Relaxed surfaces of Ta2B2Ge (Pmmn)

Miller indices refer to the conventional cell with roughly a = 3.3 Å, b = 3.2 Å, c = 11.5 Å. A slab's termination, or an adsorbate's site, needn't be the most stable one. Unless it was free, the lattice is the bulk crystal's, which may come from another functional.

A (001) slab (4 B, 2 Ge and 4 Ta atoms), relaxed in RPBE:
10
Lattice="3.201 0 0 0 3.3337 0 0 0 24.9071" pbc="T T F"
Ge 0.8 2.5 7.38
Ta 2.401 0.833 9.017
B 0.8 2.5 9.78
B 2.401 2.5 10.782
Ta 0.8 0.833 11.535
Ta 2.401 2.5 13.372
B 0.8 0.833 14.125
B 2.401 0.833 15.127
Ta 0.8 2.5 15.89
Ge 2.401 0.833 17.527

A (001) slab with CO added as an adsorbate (16 B, 1 C, 8 Ge, 1 O and 16 Ta atoms), relaxed in RPBE with the first 20 atoms held:
42
Lattice="0 6.6675 0 -6.4021 -3.3337 0 0 0 24.9071" pbc="T T F"
Ge -5.602 -0.833 6.13
Ge -2.401 -0.833 6.13
Ge -5.602 2.5 6.13
Ge -2.401 2.5 6.13
Ta -4.001 0.833 7.767
Ta -0.8 0.833 7.767
Ta -4.001 4.167 7.767
Ta -0.8 4.167 7.767
B -5.602 -0.833 8.53
B -2.401 -0.833 8.53
B -5.602 2.5 8.53
B -2.401 2.5 8.53
B -4.001 -0.833 9.532
B -4.001 2.5 9.532
B -0.8 2.5 9.532
B -0.8 5.834 9.532
Ta -5.602 -2.5 10.285
Ta -5.602 0.833 10.285
Ta -2.401 0.833 10.285
Ta -2.401 4.167 10.285
Ta -4.001 -0.833 12.116
Ta -4.001 2.5 12.116
Ta -0.8 2.5 12.116
Ta -0.8 5.834 12.116
B -5.602 -2.5 12.87
B -5.602 0.833 12.87
B -2.401 0.833 12.87
B -2.401 4.167 12.87
B -4.001 0.833 13.875
B -0.8 0.833 13.875
B -4.001 4.167 13.874
B -0.8 4.167 13.875
Ta -5.602 -0.833 14.637
Ta -2.401 -0.833 14.637
Ta -5.602 2.5 14.637
Ta -2.401 2.5 14.637
Ge -4.001 0.835 16.254
Ge -0.8 0.833 16.258
Ge -4.001 4.166 16.253
Ge -0.801 4.167 16.258
C -4.001 -1.791 20.555
O -4.001 -0.674 20.778
